Relaxed structures: Fm-3m Pt(111) on R-3c GaF3(0001)

6 cells of Pt(111) on 2 of GaF3(0001), with [1-21] along [11-20]; the film is strained by +0.2% and +0.2% in the plane and −0.1% along its normal. The learned potential PET-MAD placed the film on the substrate, for up to three pairs of terminations. DFT then relaxed up to 6 Å on each side of the interface, with the rest of the substrate held and the rest of the film rigid, and the same atoms of each slab alone.

The strained slab of Fm-3m Pt(111) alone (Pt36), relaxed in r2SCAN+rVV10:
36
Lattice="-2.4146 4.1822 0 -7.2437 -4.1822 0 0 0 25.6" pbc="T T F"
Pt -5.683 -1.526 7.186
Pt -8.098 -0.132 7.186
Pt -3.269 -0.132 7.186
Pt -5.683 1.263 7.186
Pt -0.854 1.262 7.186
Pt -3.269 2.656 7.186
Pt -6.484 -2.931 9.461
Pt -4.07 -1.537 9.461
Pt -6.484 -0.143 9.461
Pt -1.655 -0.143 9.461
Pt -4.07 1.251 9.461
Pt -1.655 2.645 9.461
Pt -7.285 -1.547 11.69
Pt -4.871 -0.153 11.69
Pt -7.285 1.241 11.69
Pt -2.456 1.241 11.69
Pt -4.871 2.635 11.69
Pt -2.456 4.029 11.69
Pt -5.667 -1.561 13.922
Pt -8.082 -0.167 13.922
Pt -3.253 -0.167 13.922
Pt -5.667 1.227 13.922
Pt -0.838 1.227 13.922
Pt -3.253 2.621 13.922
Pt -6.472 -2.956 16.167
Pt -4.057 -1.562 16.167
Pt -6.472 -0.168 16.167
Pt -1.642 -0.168 16.167
Pt -4.057 1.226 16.167
Pt -1.643 2.62 16.167
Pt -7.278 -1.559 18.452
Pt -4.863 -0.165 18.452
Pt -7.278 1.229 18.452
Pt -2.449 1.229 18.452
Pt -4.863 2.623 18.452
Pt -2.449 4.018 18.452

The interface (F54Ga18Pt36), relaxed in r2SCAN+rVV10:
108
Lattice="-2.4146 4.1822 0 -7.2437 -4.1822 0 0 0 48" pbc="T T F"
F -2.35 1.768 7.336
F -6.231 1.09 7.544
F -6.627 -2.893 7.928
Ga -5.06 -2.871 8.727
Ga -2.309 1.433 8.999
F -3.035 -0.051 9.778
F -7.895 -0.137 9.889
F -3.34 2.666 9.894
F -5.657 -1.535 9.976
F -5.805 1.536 9.996
F -0.857 1.457 10.076
Ga -4.891 2.735 11.024
Ga -7.169 -1.378 11.075
F -8.748 -1.25 12.14
F -1.539 -0.184 12.102
F -4.158 1.381 12.13
F -6.571 -2.794 12.165
F -3.959 -1.239 12.155
F -6.358 -0.098 12.164
Ga -2.424 4.17 13.235
Ga -4.825 0.012 13.258
F -5.487 -1.394 14.338
F -8.122 0.128 14.338
F -3.293 0.128 14.338
F -5.708 1.266 14.338
F -0.879 1.266 14.338
F -3.072 2.788 14.338
Ga -4.829 -2.788 15.437
Ga -2.415 1.394 15.437
F -6.365 -2.66 16.536
F -3.95 -1.522 16.536
F -6.586 0 16.536
F -1.757 0 16.536
F -3.951 1.522 16.536
F -1.536 2.66 16.536
Ga -7.244 -1.394 17.635
Ga -2.415 -1.394 17.635
F -7.901 -2.788 18.733
F -5.708 -1.266 18.733
F -8.122 -0.128 18.733
F -3.293 -0.128 18.733
F -5.487 1.394 18.733
F -3.293 2.916 18.733
Ga -4.829 0 19.832
Ga 0 0 19.832
F -6.365 -2.916 20.931
F -4.172 -1.394 20.931
F -6.365 0.128 20.931
F -1.536 0.128 20.931
F -3.951 1.266 20.931
F -1.757 2.788 20.931
Ga -4.822 -2.775 22.008
Ga -2.42 1.379 22.039
F -8.081 -2.649 23.05
F -5.67 -1.448 23.058
F -7.907 0.008 23.067
F -3.025 -0.023 23.166
F -5.773 1.523 23.208
F -3.352 2.565 23.164
Ga -7.198 -1.363 24.128
Ga -4.87 2.753 24.314
F -6.444 -2.805 25.077
F -8.79 -1.372 25.143
F -1.437 -0.195 25.311
F -6.415 -0.144 25.348
F -3.889 -1.072 25.495
F -4.324 1.434 25.548
Ga -9.465 0.044 26.168
Ga -5.018 -0.044 26.673
F -5.546 -1.841 27.221
F -8.173 -0.444 27.33
F -0.765 1.034 27.343
Pt -5.21 0.8 28.974
Pt -5.167 -1.974 29.299
Pt -2.871 -0.567 29.276
Pt -7.622 -0.537 29.444
Pt -2.953 2.229 29.438
Pt -0.532 0.84 29.491
Pt -3.73 -2.032 31.507
Pt -6.144 -0.577 31.582
Pt -3.769 0.78 31.593
Pt -6.184 -3.311 31.655
Pt -1.371 -0.534 31.679
Pt -1.373 2.285 31.683
Pt -4.556 -0.58 33.824
Pt -6.957 0.822 33.834
Pt -4.581 2.218 33.824
Pt -6.965 -1.956 33.888
Pt -2.156 0.845 33.887
Pt -2.147 3.628 33.9
Pt -5.333 -1.978 36.101
Pt -7.748 -0.584 36.101
Pt -2.919 -0.584 36.101
Pt -5.333 0.81 36.101
Pt -0.504 0.81 36.101
Pt -2.919 2.204 36.101
Pt -6.138 -3.372 38.346
Pt -3.723 -1.978 38.346
Pt -6.137 -0.584 38.346
Pt -1.308 -0.584 38.346
Pt -3.723 0.81 38.346
Pt -1.308 2.204 38.346
Pt -6.944 -1.975 40.63
Pt -4.529 -0.581 40.63
Pt -6.944 0.813 40.63
Pt -2.115 0.813 40.63
Pt -4.529 2.207 40.63
Pt -2.115 3.601 40.63
